Relaxed surfaces of Y3MoO6 (R-3)

Miller indices refer to the conventional cell with roughly a = 9.6 Å, c = 11.1 Å. A slab's termination, or an adsorbate's site, needn't be the most stable one. Unless it was free, the lattice is the bulk crystal's, which may come from another functional.

A (0001) slab with H added as an adsorbate (HMo8O48Y24, net moment 3 μB), relaxed in r2SCAN+U with the first 21 atoms held:
81
Lattice="9.4784 0 0 -0.0001 16.4173 0 0 0 22.6123" pbc="T T F"
Mo 0.054 16.238 6.084
O 2.866 2.834 7.14
O 5.926 4.173 7.148
O 5.475 0.944 7.159
O 1.147 12.418 7.197
O 3.624 6.705 7.285
O 7.727 11.253 7.256
O 8.434 15.045 7.306
O 1.667 16.152 7.307
O 8.8 1.569 7.439
O 0.677 9.288 7.488
O 6.677 7.993 7.629
Y 2.449 4.921 7.655
O 3.997 9.876 7.703
Y 3.927 16.015 7.777
Y 7.84 3.571 7.902
Y 7.141 13.245 7.876
Y 3.092 11.797 7.985
Mo 4.73 2.698 8.132
Mo 9.461 10.971 8.205
Y 8.674 7.799 8.378
Y 5.553 6.143 8.089
Y 2.58 8.346 8.232
Y 6.118 9.99 8.329
Y 7.17 0.349 8.409
Y 1.416 1.803 8.431
Y 0.895 14.204 8.417
O 0.583 3.857 8.498
O 1.095 6.582 8.464
O 5.316 12.192 8.523
O 3.117 14.013 8.561
O 5.79 14.966 8.577
O 7.752 5.633 8.884
O 3.934 4.461 9.148
O 3.548 1.116 9.23
O 8.741 12.771 9.228
O 6.615 2.444 9.251
O 8.299 9.677 9.413
O 1.615 11.09 9.452
Mo 0.134 5.351 9.879
Mo 4.73 13.699 9.913
O 5.269 6.739 10.246
O 2.77 8.54 10.479
O 5.837 9.722 10.545
O 7.675 0.218 10.56
O 1.077 1.55 10.619
O 0.793 14.642 10.6
O 9 7.182 10.824
O 6.387 13.374 11.175
O 8.553 4.135 11.252
Y 3.865 4.849 11.335
Y 7.054 5.948 11.314
O 3.686 12.415 11.268
O 4.195 15.168 11.318
Y 6.937 2.464 11.438
O 1.604 5.224 11.365
Y 3.416 0.951 11.499
Mo 4.695 8.215 11.545
Y 8.062 9.195 11.54
Y 2.236 10.661 11.508
Y 8.631 13.065 11.482
Mo 0.051 16.357 11.645
O 5.861 4.277 11.895
Y 1.587 7.404 11.87
Y 5.561 11.359 11.914
Y 6.378 15.549 11.922
Y 0.921 3.156 12.037
Y 2.336 14.158 12.052
O 3.027 2.999 12.172
O 5.502 1.07 12.258
O 6.587 7.812 12.368
O 7.698 11.198 12.438
O 3.639 6.847 12.467
O 0.667 9.304 12.465
O 1.073 12.358 12.473
O 4.085 9.851 12.55
O 8.348 14.901 12.633
O 1.904 16.194 12.646
O 8.767 1.685 12.864
H 8.59 1.34 13.743
Mo 0.035 11.021 14.043
